Relaxed structures from a DFT study of these cases:
- a 2-atom Al cluster on bare monoclinic HfO2(-111)
- a single Al adatom on bare monoclinic HfO2(-111)
- a 3-atom Al cluster on bare monoclinic HfO2(-111)
- a 4-atom Al cluster on bare monoclinic HfO2(-111)
- a 5-atom Al cluster on bare monoclinic HfO2(-111)
- a 6-atom Al cluster on bare monoclinic HfO2(-111)

They can include metastable forms and reference structures, such as a clean host or a free molecule. Learned potentials proposed many of the starting structures, and made any amorphous part.

A slab (Al4Hf36O72), relaxed in r2SCAN+rVV10 with the first 36 atoms held:
112
Lattice="11.8704 0 0 -4.9449 11.0328 0 0 0 27.3" pbc="T T F"
O 7.924 3.174 2
O 2.319 6.852 2
O -3.286 10.529 2
O 10.59 0.416 2.448
O 4.985 4.093 2.448
O -0.62 7.771 2.448
O 4.385 0.5 2.553
O -1.22 4.177 2.553
O 5.045 7.855 2.553
O 8.164 0.628 2.949
Hf 9.442 2.306 2.904
O 2.559 4.306 2.949
Hf 3.837 5.984 2.904
O -3.046 7.983 2.949
Hf -1.768 9.662 2.904
O 1.771 1.988 3.136
O 8.036 5.665 3.136
O 2.431 9.343 3.136
Hf 3.79 2.556 3.16
Hf -1.815 6.234 3.16
Hf 4.451 9.911 3.16
Hf 6.25 0.095 3.445
Hf 0.579 0.316 3.425
Hf 0.645 3.772 3.445
Hf 6.844 3.994 3.425
Hf 6.91 7.45 3.445
Hf 1.239 7.671 3.425
O 5.826 2.098 3.943
O 0.221 5.776 3.943
O 6.486 9.454 3.943
O -0.571 2.208 4.154
O 5.695 5.886 4.154
O 0.09 9.564 4.154
O 8.513 3.06 4.492
O 2.908 6.738 4.492
O -2.697 10.416 4.492
O 3.751 2.915 5.123
O -1.871 6.598 5.134
O 4.404 10.281 5.127
O 6.647 0.185 5.501
O 1.034 3.86 5.493
O 7.31 7.529 5.501
O 0.224 0.27 5.727
O 6.499 3.954 5.732
O 0.891 7.638 5.737
Hf 5.495 2.022 6.026
Hf -0.132 5.72 6.035
O -1.398 4.106 6.149
O 4.867 7.782 6.119
Hf 6.15 9.38 6.058
O 4.204 0.442 6.166
Hf -0.29 2.246 6.274
Hf 5.99 5.941 6.266
Hf 0.374 9.625 6.301
Hf 8.541 3.557 6.49
Hf 2.939 7.231 6.481
Hf -2.685 10.875 6.47
O 9.661 1.674 6.628
O 4.056 5.364 6.611
O -1.55 9.043 6.609
Hf 2.774 3.783 6.709
Hf 8.396 0.067 6.752
Hf -2.826 7.445 6.782
O 1.777 1.847 7.018
O 8.019 5.531 7.071
O 2.422 9.199 7.059
O 7.228 1.935 7.275
O 1.623 5.612 7.252
O -3.965 9.276 7.262
O 4.516 2.876 7.632
O -1.11 6.516 7.651
O 5.096 10.12 7.652
O -0.191 2.864 8.275
O 6.036 6.56 8.259
O 0.492 10.215 8.286
O 8.883 3.581 8.592
O 3.239 7.275 8.595
O -2.314 11.008 8.61
O 2.431 3.712 8.794
O 8.048 0.05 8.877
O -3.169 7.402 8.905
O 0.129 0.202 9.029
Hf 1.464 1.749 9.188
Hf 7.614 2.05 9.307
Hf 7.683 5.537 9.344
Hf 2.002 5.693 9.295
Hf 2.087 9.138 9.274
Hf -3.499 9.449 9.389
O 6.497 3.861 9.493
O 0.904 7.466 9.474
Hf 4.487 3.326 9.574
Hf -1.109 6.851 9.686
Hf 5.136 10.69 9.664
Hf -1.233 3.501 9.824
Hf 5.047 7.188 9.848
O 0.15 5.1 9.924
O -1.467 8.927 9.913
Hf -0.565 11.028 9.86
O 5.749 1.557 9.959
O 6.44 8.928 10.08
O 9.482 1.691 10.219
O 3.291 1.825 10.241
O 3.894 5.335 10.175
O -2.344 5.297 10.316
O 3.94 9.049 10.263
O 0.263 2.383 10.839
O 6.562 6.304 10.762
O 0.877 9.819 10.829
Al -0.469 8.869 11.706
Al 0.33 0.964 11.943
Al 6.881 9.499 11.89
Al -2.605 10.474 12.258

A slab (Al4Hf36O72), relaxed in r2SCAN+rVV10 with the first 36 atoms held:
112
Lattice="11.8704 0 0 -4.9449 11.0328 0 0 0 27.3" pbc="T T F"
O 7.924 3.174 2
O 2.319 6.852 2
O -3.286 10.529 2
O 10.59 0.416 2.448
O 4.985 4.093 2.448
O -0.62 7.771 2.448
O 4.385 0.5 2.553
O -1.22 4.177 2.553
O 5.045 7.855 2.553
O 8.164 0.628 2.949
Hf 9.442 2.306 2.904
O 2.559 4.306 2.949
Hf 3.837 5.984 2.904
O -3.046 7.983 2.949
Hf -1.768 9.662 2.904
O 1.771 1.988 3.136
O 8.036 5.665 3.136
O 2.431 9.343 3.136
Hf 3.79 2.556 3.16
Hf -1.815 6.234 3.16
Hf 4.451 9.911 3.16
Hf 6.25 0.095 3.445
Hf 0.579 0.316 3.425
Hf 0.645 3.772 3.445
Hf 6.844 3.994 3.425
Hf 6.91 7.45 3.445
Hf 1.239 7.671 3.425
O 5.826 2.098 3.943
O 0.221 5.776 3.943
O 6.486 9.454 3.943
O -0.571 2.208 4.154
O 5.695 5.886 4.154
O 0.09 9.564 4.154
O 8.513 3.06 4.492
O 2.908 6.738 4.492
O -2.697 10.416 4.492
O 3.734 2.908 5.125
O -1.86 6.569 5.125
O 4.394 10.274 5.137
O 6.645 0.168 5.505
O 1.034 3.86 5.499
O 7.297 7.532 5.494
O 0.232 0.277 5.738
O 6.49 3.946 5.728
O 0.895 7.621 5.734
Hf -0.112 5.693 6.031
Hf 6.13 9.396 6.034
Hf 5.495 2.026 6.057
O 4.22 0.426 6.184
O -1.396 4.111 6.209
O 4.87 7.784 6.161
Hf -0.282 2.259 6.301
Hf 5.969 5.92 6.263
Hf 0.389 9.603 6.27
Hf 8.527 3.491 6.483
Hf 2.935 7.228 6.49
Hf -2.667 10.899 6.484
O 9.663 1.673 6.598
O 4.045 5.357 6.593
O -1.566 9.033 6.559
Hf 2.783 3.752 6.747
Hf -2.828 7.462 6.701
Hf 8.373 0.092 6.793
O 8.045 5.502 7.021
O 1.766 1.838 7.06
O 2.427 9.2 7.069
O 7.245 1.924 7.261
O 1.62 5.599 7.288
O -3.986 9.286 7.257
O 4.452 2.846 7.626
O -1.074 6.576 7.635
O 5.156 10.194 7.658
O -0.193 2.795 8.299
O 6.06 6.492 8.271
O 0.377 10.044 8.277
O 3.27 7.23 8.595
O -2.377 10.934 8.603
O 8.853 3.604 8.652
O -3.181 7.373 8.776
O 8.027 0.031 8.907
O 2.439 3.689 8.88
O 6.412 3.871 9.23
Hf 7.753 5.434 9.155
Hf 1.416 1.75 9.283
Hf 2.019 5.694 9.33
Hf -3.606 9.347 9.307
Hf 2.063 9.182 9.356
O 0.234 0.084 9.521
Hf 7.606 2.059 9.482
Hf 4.454 3.215 9.648
Hf -1.109 6.988 9.584
O 0.914 7.489 9.607
O 5.662 1.47 9.651
Hf 5.141 10.508 9.672
Hf 5.025 7.146 9.824
Hf -0.544 10.857 9.847
Hf -1.236 3.64 9.859
O 0.13 5.184 9.928
O 6.404 8.746 9.906
O 9.71 1.526 10.013
O 3.881 5.339 10.241
O -2.325 5.486 10.236
O -1.736 8.958 10.196
O 3.237 1.658 10.32
O 3.923 8.951 10.313
O 0.221 2.445 10.833
O 6.568 6.067 10.832
O 0.977 10 10.771
Al 10.778 1.51 11.739
Al 6.538 4.591 11.821
Al 8.736 3.154 12.329
Al 6.413 2.244 12.522

A slab (Al4Hf36O72), relaxed in r2SCAN+rVV10 with the first 36 atoms held:
112
Lattice="11.8704 0 0 -4.9449 11.0328 0 0 0 27.3" pbc="T T F"
O 7.924 3.174 2
O 2.319 6.852 2
O -3.286 10.529 2
O 10.59 0.416 2.448
O 4.985 4.093 2.448
O -0.62 7.771 2.448
O 4.385 0.5 2.553
O -1.22 4.177 2.553
O 5.045 7.855 2.553
O 8.164 0.628 2.949
Hf 9.442 2.306 2.904
O 2.559 4.306 2.949
Hf 3.837 5.984 2.904
O -3.046 7.983 2.949
Hf -1.768 9.662 2.904
O 1.771 1.988 3.136
O 8.036 5.665 3.136
O 2.431 9.343 3.136
Hf 3.79 2.556 3.16
Hf -1.815 6.234 3.16
Hf 4.451 9.911 3.16
Hf 6.25 0.095 3.445
Hf 0.579 0.316 3.425
Hf 0.645 3.772 3.445
Hf 6.844 3.994 3.425
Hf 6.91 7.45 3.445
Hf 1.239 7.671 3.425
O 5.826 2.098 3.943
O 0.221 5.776 3.943
O 6.486 9.454 3.943
O -0.571 2.208 4.154
O 5.695 5.886 4.154
O 0.09 9.564 4.154
O 8.513 3.06 4.492
O 2.908 6.738 4.492
O -2.697 10.416 4.492
O 3.744 2.891 5.126
O -1.88 6.574 5.135
O 4.395 10.253 5.136
O 6.649 0.188 5.505
O 1.03 3.857 5.49
O 7.297 7.513 5.508
O 0.223 0.275 5.733
O 6.503 3.944 5.729
O 0.882 7.623 5.74
Hf 5.494 2.011 6.033
Hf -0.129 5.708 6.022
Hf 6.154 9.387 6.067
O 4.212 0.437 6.183
O -1.395 4.102 6.186
O 4.883 7.777 6.227
Hf -0.296 2.245 6.272
Hf 5.98 5.918 6.275
Hf 0.378 9.62 6.303
Hf 8.539 3.532 6.486
O 4.029 5.351 6.535
Hf 2.922 7.222 6.485
Hf -2.681 10.863 6.483
O 9.645 1.679 6.601
O -1.556 9.027 6.569
Hf 2.779 3.778 6.705
Hf 8.394 0.056 6.771
Hf -2.844 7.463 6.769
O 1.768 1.844 7.023
O 8.02 5.508 7.085
O 2.42 9.192 7.055
O 7.227 1.931 7.298
O 1.599 5.586 7.27
O -3.969 9.289 7.256
O 4.541 2.915 7.634
O -1.103 6.524 7.644
O 5.159 10.214 7.66
O -0.219 2.76 8.298
O 5.957 6.271 8.325
O 0.411 10.147 8.291
O 8.844 3.591 8.621
O 3.218 7.171 8.568
O -2.368 11.015 8.602
O 2.443 3.68 8.802
O 8.029 0.009 8.885
O -3.21 7.338 8.853
Hf 1.542 1.764 9.192
Hf 7.594 2.015 9.345
Hf 7.73 5.454 9.306
Hf 1.981 5.646 9.324
Hf 1.968 9.156 9.35
O 0.135 0.175 9.52
Hf -3.479 9.402 9.462
Hf 4.511 3.254 9.601
Hf -1.123 6.869 9.6
O 0.9 7.412 9.632
O 6.526 3.841 9.73
Hf 5.029 10.517 9.716
Hf 4.926 7.105 9.8
O 6.345 8.732 9.777
O -1.458 8.864 9.796
O 5.7 1.509 9.858
Hf -1.227 3.441 9.853
O 0.126 5.049 9.912
Hf -0.595 10.846 9.978
O 9.459 1.662 10.225
O 3.864 5.293 10.247
O 3.851 8.931 10.245
O 3.292 1.795 10.294
O -2.337 5.31 10.33
O 0.979 9.979 10.803
O 0.291 2.341 10.859
O 6.663 6.456 10.876
Al 0.119 0.638 11.433
Al 7.015 8.119 11.535
Al -3.079 9.922 12.267
Al 6.039 9.971 12.95

A slab (Al4Hf36O72), relaxed in r2SCAN+rVV10 with the first 36 atoms held:
112
Lattice="11.8704 0 0 -4.9449 11.0328 0 0 0 27.3" pbc="T T F"
O 7.924 3.174 2
O 2.319 6.852 2
O -3.286 10.529 2
O 10.59 0.416 2.448
O 4.985 4.093 2.448
O -0.62 7.771 2.448
O 4.385 0.5 2.553
O -1.22 4.177 2.553
O 5.045 7.855 2.553
O 8.164 0.628 2.949
Hf 9.442 2.306 2.904
O 2.559 4.306 2.949
Hf 3.837 5.984 2.904
O -3.046 7.983 2.949
Hf -1.768 9.662 2.904
O 1.771 1.988 3.136
O 8.036 5.665 3.136
O 2.431 9.343 3.136
Hf 3.79 2.556 3.16
Hf -1.815 6.234 3.16
Hf 4.451 9.911 3.16
Hf 6.25 0.095 3.445
Hf 0.579 0.316 3.425
Hf 0.645 3.772 3.445
Hf 6.844 3.994 3.425
Hf 6.91 7.45 3.445
Hf 1.239 7.671 3.425
O 5.826 2.098 3.943
O 0.221 5.776 3.943
O 6.486 9.454 3.943
O -0.571 2.208 4.154
O 5.695 5.886 4.154
O 0.09 9.564 4.154
O 8.513 3.06 4.492
O 2.908 6.738 4.492
O -2.697 10.416 4.492
O 3.742 2.891 5.127
O -1.883 6.568 5.139
O 4.403 10.258 5.13
O 6.645 0.19 5.505
O 1.029 3.857 5.492
O 7.299 7.518 5.51
O 0.225 0.272 5.734
O 6.505 3.949 5.725
O 0.878 7.619 5.741
Hf 5.492 2.014 6.03
Hf -0.132 5.708 6.026
Hf 6.152 9.387 6.063
O 4.219 0.434 6.196
O -1.391 4.101 6.196
O 4.88 7.777 6.213
Hf -0.289 2.241 6.278
Hf 5.975 5.919 6.269
Hf 0.377 9.615 6.315
Hf 8.542 3.53 6.486
O 4.027 5.353 6.543
Hf 2.919 7.224 6.479
Hf -2.676 10.87 6.486
O 9.649 1.679 6.602
O -1.568 9.022 6.563
Hf 2.774 3.772 6.712
Hf 8.391 0.056 6.759
Hf -2.845 7.461 6.771
O 1.774 1.841 7.026
O 2.432 9.194 7.03
O 8.018 5.509 7.093
O 7.227 1.938 7.288
O 1.592 5.587 7.275
O -3.975 9.288 7.28
O 4.539 2.918 7.629
O -1.103 6.534 7.657
O 5.152 10.201 7.651
O -0.214 2.748 8.305
O 5.967 6.31 8.314
O 0.381 10.046 8.309
O 8.852 3.592 8.622
O 3.197 7.183 8.571
O -2.322 11.001 8.594
O 2.438 3.681 8.806
O 8.016 0.008 8.861
O -3.207 7.359 8.864
Hf 1.551 1.738 9.225
Hf 7.588 2.014 9.337
Hf 7.736 5.454 9.297
Hf 1.963 5.643 9.326
Hf 1.969 9.149 9.349
O 0.115 0.128 9.429
Hf -3.493 9.439 9.433
Hf 4.51 3.27 9.592
Hf -1.132 6.872 9.619
O 6.527 3.854 9.707
O 0.886 7.406 9.666
Hf 5.018 10.536 9.695
Hf 4.906 7.1 9.78
O 5.702 1.524 9.86
Hf -1.222 3.414 9.857
O 0.116 5.037 9.926
O 6.344 8.736 9.871
O -1.531 8.863 9.97
Hf -0.581 10.875 10.045
O 9.431 1.654 10.232
O 3.858 5.308 10.243
O 3.31 1.83 10.303
O -2.344 5.322 10.336
O 3.878 8.928 10.269
O 0.263 2.269 10.85
O 1.054 10.014 10.796
O 6.646 6.438 10.874
Al 0.136 0.51 11.368
Al 6.995 8.08 11.534
Al -2.446 10.184 12.198
Al 7.113 9.801 13.303

A slab (Al4Hf36O72), relaxed in PBEsol with the first 36 atoms held:
112
Lattice="11.8704 0 0 -4.9449 11.0328 0 0 0 27.3" pbc="T T F"
O 7.924 3.174 2
O 2.319 6.852 2
O -3.286 10.529 2
O 10.59 0.416 2.448
O 4.985 4.093 2.448
O -0.62 7.771 2.448
O 4.385 0.5 2.553
O -1.22 4.177 2.553
O 5.045 7.855 2.553
O 8.164 0.628 2.949
Hf 9.442 2.306 2.904
O 2.559 4.306 2.949
Hf 3.837 5.984 2.904
O -3.046 7.983 2.949
Hf -1.768 9.662 2.904
O 1.771 1.988 3.136
O 8.036 5.665 3.136
O 2.431 9.343 3.136
Hf 3.79 2.556 3.16
Hf -1.815 6.234 3.16
Hf 4.451 9.911 3.16
Hf 6.25 0.095 3.445
Hf 0.579 0.316 3.425
Hf 0.645 3.772 3.445
Hf 6.844 3.994 3.425
Hf 6.91 7.45 3.445
Hf 1.239 7.671 3.425
O 5.826 2.098 3.943
O 0.221 5.776 3.943
O 6.486 9.454 3.943
O -0.571 2.208 4.154
O 5.695 5.886 4.154
O 0.09 9.564 4.154
O 8.513 3.06 4.492
O 2.908 6.738 4.492
O -2.697 10.416 4.492
O 3.747 2.907 5.124
O -1.873 6.591 5.133
O 4.4 10.273 5.127
O 6.643 0.183 5.5
O 1.03 3.859 5.493
O 7.306 7.527 5.5
O 0.225 0.268 5.722
O 6.5 3.95 5.728
O 0.893 7.634 5.733
Hf 5.49 2.015 6.021
Hf -0.136 5.713 6.028
O 4.865 7.777 6.129
Hf 6.146 9.375 6.051
O 4.203 0.436 6.173
O -1.4 4.102 6.159
Hf -0.29 2.244 6.273
Hf 5.99 5.938 6.263
Hf 0.374 9.623 6.299
Hf 8.534 3.55 6.49
Hf 2.933 7.224 6.482
Hf -2.692 10.87 6.47
O 9.657 1.673 6.622
O 4.052 5.36 6.604
O -1.553 9.04 6.6
Hf 2.772 3.779 6.715
Hf 8.395 0.066 6.754
Hf -2.826 7.445 6.783
O 1.77 1.843 7.022
O 8.013 5.526 7.073
O 2.418 9.194 7.062
O 7.226 1.929 7.274
O 1.62 5.606 7.255
O -3.967 9.273 7.258
O 4.516 2.881 7.626
O -1.106 6.523 7.644
O 5.097 10.129 7.643
O -0.2 2.848 8.276
O 6.026 6.537 8.26
O 0.482 10.192 8.289
O 8.872 3.576 8.596
O 3.224 7.269 8.599
O -2.319 11.002 8.607
O 2.426 3.699 8.798
O 8.043 0.041 8.875
O -3.173 7.391 8.899
O 0.125 0.187 9.042
Hf 1.458 1.733 9.196
Hf 7.612 2.041 9.306
Hf 7.676 5.525 9.341
Hf 1.999 5.683 9.296
Hf 2.08 9.126 9.276
Hf -3.499 9.441 9.384
O 6.494 3.847 9.512
O 0.903 7.453 9.522
Hf 4.482 3.313 9.569
Hf -1.117 6.837 9.675
Hf 5.128 10.678 9.657
Hf -1.238 3.489 9.821
Hf 5.043 7.173 9.845
O 0.141 5.091 9.916
O -1.476 8.913 9.904
Hf -0.57 11.018 9.859
O 5.743 1.549 9.951
O 6.435 8.911 10.059
O 9.479 1.677 10.216
O 3.29 1.812 10.247
O 3.89 5.323 10.171
O -2.347 5.29 10.312
O 3.94 9.04 10.258
O 0.253 2.385 10.838
O 6.558 6.296 10.761
O 0.878 9.818 10.828
Al -0.474 8.849 11.704
Al 0.307 0.943 11.931
Al 6.874 9.47 11.881
Al -2.598 10.477 12.219

A slab (Al4Hf36O72), relaxed in rev-vdW-DF2 with the first 36 atoms held:
112
Lattice="11.8704 0 0 -4.9449 11.0328 0 0 0 27.3" pbc="T T F"
O 7.924 3.174 2
O 2.319 6.852 2
O -3.286 10.529 2
O 10.59 0.416 2.448
O 4.985 4.093 2.448
O -0.62 7.771 2.448
O 4.385 0.5 2.553
O -1.22 4.177 2.553
O 5.045 7.855 2.553
O 8.164 0.628 2.949
Hf 9.442 2.306 2.904
O 2.559 4.306 2.949
Hf 3.837 5.984 2.904
O -3.046 7.983 2.949
Hf -1.768 9.662 2.904
O 1.771 1.988 3.136
O 8.036 5.665 3.136
O 2.431 9.343 3.136
Hf 3.79 2.556 3.16
Hf -1.815 6.234 3.16
Hf 4.451 9.911 3.16
Hf 6.25 0.095 3.445
Hf 0.579 0.316 3.425
Hf 0.645 3.772 3.445
Hf 6.844 3.994 3.425
Hf 6.91 7.45 3.445
Hf 1.239 7.671 3.425
O 5.826 2.098 3.943
O 0.221 5.776 3.943
O 6.486 9.454 3.943
O -0.571 2.208 4.154
O 5.695 5.886 4.154
O 0.09 9.564 4.154
O 8.513 3.06 4.492
O 2.908 6.738 4.492
O -2.697 10.416 4.492
O 3.745 2.913 5.138
O -1.875 6.596 5.149
O 4.399 10.279 5.141
O 6.649 0.188 5.514
O 1.037 3.862 5.507
O 7.312 7.532 5.514
O 0.222 0.267 5.745
O 6.497 3.949 5.749
O 0.889 7.632 5.755
Hf 5.491 2.02 6.043
Hf -0.134 5.717 6.05
O 4.862 7.777 6.139
Hf 6.146 9.379 6.075
O 4.201 0.436 6.189
O -1.402 4.103 6.172
Hf -0.288 2.248 6.296
Hf 5.991 5.941 6.287
Hf 0.377 9.626 6.325
Hf 8.534 3.547 6.512
Hf 2.932 7.222 6.503
Hf -2.692 10.866 6.492
O 4.054 5.357 6.633
O -1.552 9.035 6.629
O 9.66 1.671 6.651
Hf 2.772 3.771 6.743
Hf 8.396 0.061 6.781
Hf -2.83 7.439 6.811
O 1.769 1.841 7.052
O 8.013 5.524 7.1
O 2.418 9.195 7.086
O 7.22 1.927 7.313
O 1.614 5.602 7.292
O -3.973 9.271 7.299
O 4.516 2.865 7.672
O -1.108 6.506 7.689
O 5.096 10.112 7.688
O -0.204 2.852 8.316
O 6.026 6.548 8.302
O 0.472 10.188 8.333
O 8.878 3.579 8.632
O 3.236 7.27 8.631
O -2.314 11.001 8.646
O 2.427 3.698 8.842
O 8.043 0.04 8.919
O -3.172 7.394 8.943
O 0.118 0.19 9.092
Hf 1.455 1.736 9.247
Hf 1.999 5.685 9.345
Hf 2.08 9.132 9.324
Hf 7.607 2.042 9.358
Hf 7.677 5.528 9.393
Hf -3.513 9.444 9.44
O 0.897 7.46 9.547
Hf 4.477 3.311 9.629
O 6.487 3.853 9.551
Hf -1.119 6.847 9.727
Hf 5.126 10.678 9.72
Hf -1.238 3.492 9.881
Hf 5.042 7.18 9.906
Hf -0.577 11.008 9.931
O 5.742 1.545 10.025
O 0.145 5.094 9.986
O -1.488 8.915 10.007
O 6.437 8.921 10.14
O 3.884 5.328 10.245
O 9.469 1.682 10.289
O 3.278 1.812 10.326
O 3.933 9.038 10.333
O -2.351 5.295 10.385
O 6.563 6.295 10.827
O 0.262 2.385 10.9
O 0.895 9.816 10.895
Al -0.422 8.843 11.834
Al 6.869 9.477 12.003
Al 0.307 0.982 12.056
Al -2.574 10.502 12.303

A slab (Al4Hf36O72), relaxed in PBEsol with the first 36 atoms held:
112
Lattice="11.8704 0 0 -4.9449 11.0328 0 0 0 27.3" pbc="T T F"
O 7.924 3.174 2
O 2.319 6.852 2
O -3.286 10.529 2
O 10.59 0.416 2.448
O 4.985 4.093 2.448
O -0.62 7.771 2.448
O 4.385 0.5 2.553
O -1.22 4.177 2.553
O 5.045 7.855 2.553
O 8.164 0.628 2.949
Hf 9.442 2.306 2.904
O 2.559 4.306 2.949
Hf 3.837 5.984 2.904
O -3.046 7.983 2.949
Hf -1.768 9.662 2.904
O 1.771 1.988 3.136
O 8.036 5.665 3.136
O 2.431 9.343 3.136
Hf 3.79 2.556 3.16
Hf -1.815 6.234 3.16
Hf 4.451 9.911 3.16
Hf 6.25 0.095 3.445
Hf 0.579 0.316 3.425
Hf 0.645 3.772 3.445
Hf 6.844 3.994 3.425
Hf 6.91 7.45 3.445
Hf 1.239 7.671 3.425
O 5.826 2.098 3.943
O 0.221 5.776 3.943
O 6.486 9.454 3.943
O -0.571 2.208 4.154
O 5.695 5.886 4.154
O 0.09 9.564 4.154
O 8.513 3.06 4.492
O 2.908 6.738 4.492
O -2.697 10.416 4.492
O 3.742 2.89 5.126
O -1.882 6.571 5.136
O 4.397 10.252 5.133
O 6.645 0.189 5.502
O 1.026 3.861 5.489
O 7.295 7.517 5.509
O 0.223 0.271 5.732
O 6.503 3.944 5.724
O 0.882 7.62 5.738
Hf 5.489 2.006 6.026
Hf -0.134 5.704 6.017
Hf 6.152 9.381 6.06
O 4.21 0.433 6.187
O -1.399 4.098 6.184
O 4.878 7.774 6.216
Hf -0.294 2.246 6.268
Hf 5.98 5.921 6.272
Hf 0.378 9.621 6.307
Hf 8.534 3.526 6.483
O 4.03 5.353 6.536
Hf 2.916 7.22 6.484
Hf -2.687 10.86 6.483
O 9.646 1.677 6.598
O -1.56 9.026 6.559
Hf 2.78 3.78 6.708
Hf 8.391 0.055 6.766
Hf -2.843 7.467 6.776
O 1.765 1.845 7.015
O 2.418 9.191 7.047
O 8.014 5.505 7.085
O 7.226 1.927 7.29
O 1.6 5.585 7.27
O -3.969 9.286 7.264
O 4.536 2.909 7.629
O -1.108 6.521 7.64
O 5.147 10.2 7.655
O -0.217 2.768 8.29
O 5.958 6.292 8.32
O 0.405 10.127 8.298
O 8.843 3.586 8.618
O 3.212 7.179 8.574
O -2.368 11.017 8.598
O 2.444 3.677 8.801
O 8.02 0.006 8.874
O -3.222 7.338 8.855
Hf 1.548 1.762 9.183
Hf 7.59 2.012 9.337
Hf 7.736 5.441 9.285
Hf 1.981 5.647 9.322
Hf 1.963 9.146 9.348
O 0.107 0.168 9.457
Hf -3.499 9.423 9.459
Hf 4.509 3.245 9.594
Hf -1.131 6.869 9.595
O 0.893 7.405 9.641
O 6.52 3.836 9.707
Hf 5.013 10.531 9.696
Hf -1.223 3.431 9.846
Hf 4.929 7.106 9.8
O 6.347 8.726 9.811
O -1.473 8.863 9.769
O 5.699 1.508 9.871
O 0.125 5.044 9.911
Hf -0.603 10.835 10.003
O 9.45 1.651 10.221
O 3.865 5.292 10.24
O 3.293 1.789 10.296
O -2.338 5.302 10.317
O 3.859 8.936 10.25
O 0.3 2.328 10.84
O 0.991 9.976 10.802
O 6.666 6.411 10.873
Al 0.182 0.597 11.377
Al 7.108 8.043 11.522
Al -2.889 9.945 12.255
Al 6.236 9.924 12.887

A slab (Al4Hf36O72), relaxed in rev-vdW-DF2 with the first 36 atoms held:
112
Lattice="11.8704 0 0 -4.9449 11.0328 0 0 0 27.3" pbc="T T F"
O 7.924 3.174 2
O 2.319 6.852 2
O -3.286 10.529 2
O 10.59 0.416 2.448
O 4.985 4.093 2.448
O -0.62 7.771 2.448
O 4.385 0.5 2.553
O -1.22 4.177 2.553
O 5.045 7.855 2.553
O 8.164 0.628 2.949
Hf 9.442 2.306 2.904
O 2.559 4.306 2.949
Hf 3.837 5.984 2.904
O -3.046 7.983 2.949
Hf -1.768 9.662 2.904
O 1.771 1.988 3.136
O 8.036 5.665 3.136
O 2.431 9.343 3.136
Hf 3.79 2.556 3.16
Hf -1.815 6.234 3.16
Hf 4.451 9.911 3.16
Hf 6.25 0.095 3.445
Hf 0.579 0.316 3.425
Hf 0.645 3.772 3.445
Hf 6.844 3.994 3.425
Hf 6.91 7.45 3.445
Hf 1.239 7.671 3.425
O 5.826 2.098 3.943
O 0.221 5.776 3.943
O 6.486 9.454 3.943
O -0.571 2.208 4.154
O 5.695 5.886 4.154
O 0.09 9.564 4.154
O 8.513 3.06 4.492
O 2.908 6.738 4.492
O -2.697 10.416 4.492
O 3.738 2.891 5.14
O 4.394 10.255 5.148
O -1.886 6.572 5.151
O 6.65 0.19 5.517
O 1.032 3.862 5.503
O 7.301 7.517 5.523
O 6.5 3.941 5.745
O 0.221 0.269 5.752
O 0.878 7.619 5.759
Hf 5.489 2.01 6.049
Hf -0.133 5.708 6.038
Hf 6.152 9.383 6.082
O 4.207 0.432 6.208
O -1.4 4.098 6.202
O 4.877 7.773 6.234
Hf -0.293 2.247 6.291
Hf 5.981 5.921 6.294
Hf 0.379 9.621 6.334
Hf 8.532 3.521 6.504
Hf 2.915 7.215 6.506
Hf -2.688 10.854 6.505
O 9.645 1.672 6.622
O 4.03 5.347 6.557
O -1.56 9.02 6.588
Hf 2.778 3.772 6.736
Hf 8.39 0.047 6.795
Hf -2.847 7.457 6.806
O 1.763 1.841 7.048
O 8.015 5.501 7.113
O 2.42 9.187 7.077
O 7.218 1.922 7.33
O 1.593 5.581 7.309
O -3.976 9.281 7.303
O 4.539 2.902 7.673
O -1.105 6.511 7.684
O 5.152 10.191 7.697
O -0.23 2.758 8.335
O 0.402 10.124 8.34
O 5.955 6.286 8.361
O 3.223 7.175 8.608
O -2.369 11.013 8.64
O 8.844 3.583 8.655
O 2.442 3.673 8.844
O 8.022 0.001 8.92
O -3.224 7.33 8.903
Hf 1.535 1.758 9.231
Hf 7.732 5.435 9.339
Hf 7.583 2.007 9.39
Hf 1.981 5.644 9.375
Hf 1.963 9.15 9.404
O 0.108 0.169 9.531
Hf -3.505 9.413 9.517
Hf 4.499 3.243 9.655
Hf -1.132 6.86 9.652
O 0.894 7.404 9.698
O 6.514 3.833 9.775
O -1.476 8.857 9.835
Hf 5.019 10.53 9.756
O 5.69 1.498 9.926
Hf -1.229 3.426 9.912
Hf 4.931 7.104 9.859
O 6.346 8.727 9.884
O 0.126 5.037 9.974
Hf -0.611 10.832 10.066
O 9.438 1.65 10.296
O 3.858 5.29 10.316
O 3.855 8.93 10.324
O 3.274 1.788 10.373
O -2.348 5.294 10.397
O 0.295 2.329 10.915
O 6.669 6.408 10.942
O 0.991 9.972 10.872
Al 0.2 0.605 11.495
Al 7.129 8.03 11.624
Al -2.873 9.944 12.34
Al 6.118 9.915 12.932
